Relaxed structures from a DFT study of Mg on Hf's site in HfO2 (P21/c)

They can include metastable forms, forms that only their symmetry keeps from distorting, and reference structures, such as a clean host or a free molecule. Many lattices were held, and may come from another functional. Learned potentials proposed many of the starting structures, and made any amorphous part.

A supercell with the defect (31 Hf, 1 Mg and 64 O atoms), relaxed in r2SCAN:
96
Lattice="1.7293 0 -10.4475 9.3624 0 5.2101 -5.1136 -10.3633 0.0068" pbc="T T T"
O -1.312 -8.638 -9.648
Hf 0.481 -2.421 -9.342
Hf -2.482 -10.125 -8.921
O -0.791 -6.054 -8.643
O 4.374 -0.827 -8.625
O 1.056 -9.03 -7.944
O 1.065 -3.837 -7.883
O 1.506 -6.534 -7.712
O 1.552 -1.297 -7.746
O 3.668 -3.925 -7.375
O -1.742 -9.458 -7.037
Hf -0.017 -5.382 -6.771
Hf 5.154 -5.436 -6.812
Hf 5.08 -0.19 -6.738
Hf 2.177 -7.958 -6.321
Hf 2.135 -2.759 -6.349
Hf 7.357 -2.824 -6.291
O -1.215 -6.891 -6.01
O 3.846 -6.768 -5.994
O 3.852 -1.621 -5.978
O 0.63 -9.093 -5.329
O 5.718 -9.095 -5.347
O 0.616 -3.906 -5.337
O 5.763 -3.928 -5.349
O 1.101 -6.423 -5.112
O 6.223 -6.45 -5.131
O 1.105 -1.272 -5.14
O 6.217 -1.264 -5.106
O 3.022 -3.618 -4.625
O -2.164 -8.675 -4.41
O 2.941 -8.637 -4.433
O 8.094 -3.478 -4.42
Hf 4.651 -2.385 -4.175
Hf -0.454 -7.561 -4.134
Hf 4.644 -7.53 -4.141
Hf -3.363 -10.143 -3.709
Hf 1.769 -10.147 -3.697
Hf 1.756 -4.972 -3.722
Hf 6.864 -4.964 -3.709
O -1.615 -6.063 -3.399
O 3.452 -6.064 -3.378
O 8.602 -0.888 -3.445
O 3.383 -1.01 -3.334
O 0.185 -3.844 -2.777
O 0.154 -9.062 -2.711
O 5.3 -9.011 -2.74
O 5.275 -3.849 -2.732
O 0.697 -6.525 -2.52
O 5.778 -6.502 -2.507
O 0.633 -1.331 -2.543
O 5.761 -1.34 -2.501
O -2.631 -9.55 -1.79
O 2.5 -9.485 -1.828
O 2.48 -4.267 -1.797
O 7.594 -4.31 -1.821
Hf 9.32 -0.201 -1.565
Hf -0.846 -5.41 -1.496
Hf 4.197 -5.395 -1.514
Hf 4.183 -0.284 -1.494
Hf 1.228 -2.751 -1.204
Hf -3.771 -8.004 -1.075
Hf 1.287 -7.993 -1.085
Hf 6.431 -7.976 -1.096
Hf 6.408 -2.822 -1.107
O -2.08 -6.902 -0.815
O 3.023 -6.898 -0.801
O 8.13 -1.71 -0.834
O 2.969 -1.83 -0.65
O -0.268 -9.147 -0.111
O 4.879 -9.122 -0.132
O -0.128 -3.878 -0.145
O 4.829 -3.925 -0.089
O 0.211 -6.489 0.071
O 5.354 -6.44 0.11
O 5.336 -1.275 0.123
O 0.287 -1.249 0.099
O 2.063 -8.667 0.779
O 7.171 -3.467 0.776
Hf 8.865 -2.367 1.034
Hf -1.313 -7.537 1.09
Hf 3.758 -7.54 1.081
Hf 3.838 -2.367 1.201
Hf 0.877 -10.131 1.517
Mg 0.832 -5.183 1.511
Hf 6.045 -4.983 1.52
O 2.009 -3.497 1.643
O 7.699 -0.869 1.796
O 2.624 -6.105 1.862
O 4.446 -9.03 2.482
O 4.542 -3.856 2.519
O 4.968 -6.516 2.729
O 4.936 -1.339 2.744
O 1.648 -9.449 3.404
O 6.813 -4.309 3.42
Hf 8.445 -0.189 3.686
O 7.328 -1.718 4.417

A supercell with the defect (31 Hf, 1 Mg and 64 O atoms), relaxed in HSE06:
96
Lattice="1.7293 0 -10.4475 9.3624 0 5.2101 -5.1136 -10.3633 0.0068" pbc="T T T"
O -1.303 -8.656 -9.666
Hf 0.477 -2.421 -9.343
Hf -2.48 -10.126 -8.922
O -0.802 -6.068 -8.626
O 4.364 -0.841 -8.61
O 1.067 -9.035 -7.953
O 1.071 -3.835 -7.882
O 1.491 -6.538 -7.704
O 1.543 -1.296 -7.741
O 3.677 -3.912 -7.393
O -1.733 -9.443 -7.054
Hf -0.021 -5.381 -6.771
Hf 5.15 -5.438 -6.809
Hf 5.074 -0.191 -6.738
Hf 2.182 -7.959 -6.322
Hf 2.137 -2.757 -6.346
Hf 7.361 -2.826 -6.292
O -1.225 -6.875 -5.993
O 3.84 -6.76 -5.981
O 3.845 -1.611 -5.965
O 5.73 -9.095 -5.356
O 5.775 -3.926 -5.353
O 0.64 -9.09 -5.339
O 0.626 -3.904 -5.341
O 6.21 -6.451 -5.123
O 1.093 -6.423 -5.106
O 1.096 -1.276 -5.136
O 6.204 -1.263 -5.098
O 3.026 -3.622 -4.631
O 2.951 -8.652 -4.451
O -2.153 -8.688 -4.428
O 8.106 -3.497 -4.438
Hf 4.646 -2.384 -4.174
Hf -0.457 -7.559 -4.137
Hf 4.639 -7.53 -4.141
Hf -3.356 -10.141 -3.711
Hf 1.773 -10.146 -3.698
Hf 1.761 -4.971 -3.722
Hf 6.868 -4.963 -3.709
O -1.626 -6.08 -3.381
O 3.444 -6.075 -3.364
O 8.592 -0.902 -3.429
O 3.379 -1.017 -3.323
O 0.198 -3.842 -2.783
O 0.168 -9.06 -2.721
O 5.311 -9.013 -2.749
O 5.286 -3.849 -2.738
O 0.686 -6.52 -2.514
O 5.766 -6.5 -2.499
O 0.624 -1.328 -2.537
O 5.751 -1.338 -2.492
O -2.619 -9.534 -1.807
O 2.513 -9.469 -1.847
O 2.487 -4.256 -1.808
O 7.602 -4.294 -1.838
Hf 9.315 -0.202 -1.567
Hf -0.852 -5.412 -1.496
Hf 4.192 -5.396 -1.513
Hf 4.18 -0.285 -1.495
Hf 1.229 -2.749 -1.209
Hf -3.768 -8.005 -1.076
Hf 1.29 -7.993 -1.086
Hf 6.436 -7.976 -1.096
Hf 6.412 -2.823 -1.107
O -2.094 -6.883 -0.794
O 3.013 -6.882 -0.783
O 8.12 -1.695 -0.817
O 2.964 -1.825 -0.641
O -0.122 -3.874 -0.155
O -0.255 -9.147 -0.12
O 4.893 -9.123 -0.141
O 4.84 -3.924 -0.096
O 0.199 -6.495 0.073
O 5.343 -6.442 0.118
O 0.277 -1.252 0.103
O 5.325 -1.276 0.13
O 2.074 -8.683 0.76
O 7.183 -3.484 0.757
Hf 8.861 -2.368 1.033
Hf -1.321 -7.538 1.09
Hf 3.754 -7.541 1.081
Hf 3.835 -2.365 1.203
Hf 0.883 -10.131 1.515
Mg 0.831 -5.19 1.509
Hf 6.049 -4.983 1.521
O 2.027 -3.519 1.65
O 7.689 -0.886 1.812
O 2.617 -6.127 1.884
O 4.457 -9.032 2.473
O 4.551 -3.859 2.513
O 4.96 -6.513 2.739
O 4.924 -1.34 2.75
O 1.657 -9.435 3.385
O 6.825 -4.291 3.4
Hf 8.439 -0.19 3.685
O 7.315 -1.7 4.435

A supercell with the defect (31 Hf, 1 Mg and 64 O atoms), relaxed in PBEsol:
96
Lattice="1.7293 0 -10.4475 9.3624 0 5.2101 -5.1136 -10.3633 0.0068" pbc="T T T"
O -1.311 -8.638 -9.649
Hf 0.484 -2.416 -9.342
Hf -2.484 -10.121 -8.922
O -0.793 -6.053 -8.643
O 4.374 -0.823 -8.627
O 1.056 -9.031 -7.943
O 1.067 -3.838 -7.883
O 1.502 -6.539 -7.714
O 1.553 -1.298 -7.75
O 3.679 -3.921 -7.363
O -1.741 -9.459 -7.038
Hf -0.016 -5.388 -6.77
Hf 5.158 -5.441 -6.807
Hf 5.082 -0.195 -6.737
Hf 2.175 -7.965 -6.321
Hf 2.135 -2.764 -6.348
Hf 7.355 -2.829 -6.29
O -1.216 -6.892 -6.01
O 3.847 -6.775 -5.995
O 3.851 -1.619 -5.976
O 0.631 -9.094 -5.328
O 5.719 -9.097 -5.345
O 0.619 -3.907 -5.337
O 5.765 -3.93 -5.342
O 6.223 -6.45 -5.131
O 1.101 -6.422 -5.116
O 1.105 -1.27 -5.145
O 6.217 -1.263 -5.108
O 3.025 -3.615 -4.624
O -2.162 -8.673 -4.411
O 2.942 -8.636 -4.433
O 8.097 -3.478 -4.419
Hf 4.654 -2.379 -4.173
Hf -0.45 -7.557 -4.135
Hf 4.647 -7.526 -4.14
Hf -3.364 -10.137 -3.711
Hf 1.768 -10.143 -3.696
Hf 1.755 -4.966 -3.723
Hf 6.862 -4.959 -3.708
O -1.617 -6.062 -3.4
O 3.451 -6.062 -3.379
O 8.601 -0.888 -3.446
O 3.381 -1.009 -3.334
O 0.184 -3.843 -2.779
O 0.155 -9.062 -2.709
O 5.301 -9.01 -2.738
O 5.276 -3.848 -2.728
O 0.697 -6.526 -2.524
O 5.776 -6.503 -2.508
O 0.631 -1.331 -2.549
O 5.76 -1.341 -2.503
O -2.63 -9.551 -1.792
O 2.503 -9.487 -1.828
O 2.48 -4.268 -1.8
O 7.596 -4.311 -1.821
Hf 9.323 -0.207 -1.565
Hf -0.846 -5.416 -1.5
Hf 4.198 -5.4 -1.514
Hf 4.183 -0.292 -1.493
Hf 1.225 -2.753 -1.21
Hf -3.774 -8.009 -1.077
Hf 1.283 -7.999 -1.087
Hf 6.429 -7.981 -1.096
Hf 6.405 -2.827 -1.106
O -2.084 -6.902 -0.815
O 3.019 -6.898 -0.801
O 8.129 -1.712 -0.835
O 2.969 -1.834 -0.649
O -0.269 -9.149 -0.11
O 4.879 -9.122 -0.131
O -0.126 -3.88 -0.147
O 4.83 -3.925 -0.085
O 0.208 -6.492 0.065
O 5.352 -6.439 0.108
O 5.337 -1.275 0.121
O 0.288 -1.249 0.094
O 2.064 -8.665 0.779
O 7.173 -3.467 0.774
Hf 8.866 -2.362 1.032
Hf -1.313 -7.535 1.089
Hf 3.76 -7.534 1.082
Hf 3.839 -2.365 1.205
Hf 0.875 -10.128 1.516
Mg 0.827 -5.178 1.505
Hf 6.041 -4.979 1.52
O 2.017 -3.491 1.668
O 7.698 -0.868 1.796
O 2.626 -6.101 1.864
O 4.446 -9.029 2.483
O 4.542 -3.855 2.525
O 4.97 -6.518 2.728
O 4.937 -1.34 2.743
O 1.648 -9.453 3.404
O 6.814 -4.31 3.419
Hf 8.447 -0.194 3.686
O 7.328 -1.721 4.418

A supercell with the defect (31 Hf, 1 Mg and 64 O atoms), relaxed in RPBE:
96
Lattice="1.7293 0 -10.4475 9.3624 0 5.2101 -5.1136 -10.3633 0.0068" pbc="T T T"
O -1.331 -8.604 -9.616
Hf 0.484 -2.422 -9.339
Hf -2.483 -10.123 -8.92
O -0.771 -6.023 -8.676
O 4.395 -0.799 -8.655
O 1.042 -9.02 -7.933
O 1.054 -3.839 -7.879
O 1.563 -1.3 -7.751
O 1.529 -6.525 -7.722
O 3.659 -3.925 -7.377
O -1.759 -9.484 -7.011
Hf -0.015 -5.386 -6.772
Hf 5.154 -5.433 -6.82
Hf 5.084 -0.192 -6.738
Hf 2.171 -7.956 -6.32
Hf 2.132 -2.763 -6.346
Hf 7.354 -2.824 -6.289
O -1.196 -6.923 -6.04
O 3.851 -6.777 -6.017
O 3.86 -1.632 -5.993
O 0.616 -9.099 -5.319
O 5.702 -9.098 -5.336
O 0.604 -3.911 -5.327
O 5.747 -3.933 -5.345
O 1.112 -6.42 -5.12
O 6.236 -6.446 -5.141
O 1.117 -1.268 -5.144
O 6.232 -1.263 -5.116
O 3.02 -3.617 -4.615
O -2.181 -8.652 -4.38
O 2.922 -8.611 -4.404
O 8.072 -3.446 -4.386
Hf 4.656 -2.385 -4.176
Hf -0.451 -7.564 -4.133
Hf 4.648 -7.529 -4.141
Hf -3.37 -10.142 -3.705
Hf 1.767 -10.148 -3.695
Hf 1.751 -4.972 -3.717
Hf 6.859 -4.965 -3.71
O 8.621 -0.86 -3.476
O -1.594 -6.033 -3.431
O 3.464 -6.046 -3.396
O 3.387 -1.002 -3.349
O 0.168 -3.844 -2.765
O 0.133 -9.065 -2.701
O 5.286 -9.007 -2.729
O 5.26 -3.847 -2.724
O 0.712 -6.533 -2.527
O 5.792 -6.506 -2.516
O 0.645 -1.338 -2.548
O 5.775 -1.344 -2.513
O -2.653 -9.579 -1.758
O 2.48 -9.516 -1.798
O 2.466 -4.288 -1.771
O 7.574 -4.343 -1.789
Hf 9.324 -0.202 -1.564
Hf -0.84 -5.411 -1.496
Hf 4.2 -5.397 -1.512
Hf 4.184 -0.286 -1.495
Hf 1.226 -2.757 -1.194
Hf 1.281 -7.996 -1.083
Hf 6.426 -7.978 -1.095
Hf 6.406 -2.824 -1.107
O 8.15 -1.742 -0.864
O -2.056 -6.935 -0.849
O 3.039 -6.926 -0.829
O 2.982 -1.847 -0.666
O -0.285 -9.15 -0.1
O 4.862 -9.124 -0.121
O -0.129 -3.893 -0.122
O 4.815 -3.927 -0.081
O 0.228 -6.482 0.066
O 5.369 -6.436 0.101
O 5.353 -1.272 0.112
O 0.304 -1.248 0.097
O 2.043 -8.638 0.811
O 7.15 -3.435 0.808
Hf 8.867 -2.366 1.036
Hf -1.304 -7.534 1.09
Hf 3.759 -7.536 1.08
Hf 3.843 -2.368 1.195
Hf 0.872 -10.131 1.52
Mg 0.827 -5.164 1.497
Hf 6.042 -4.983 1.52
O 1.993 -3.46 1.645
O 2.636 -6.068 1.824
O 7.72 -0.837 1.767
O 4.43 -9.025 2.493
O 4.535 -3.851 2.526
O 4.978 -6.521 2.719
O 4.955 -1.339 2.738
O 1.63 -9.475 3.436
O 6.794 -4.343 3.455
Hf 8.451 -0.19 3.688
Hf 5.588 -8.003 4.137
O 7.355 -1.754 4.385
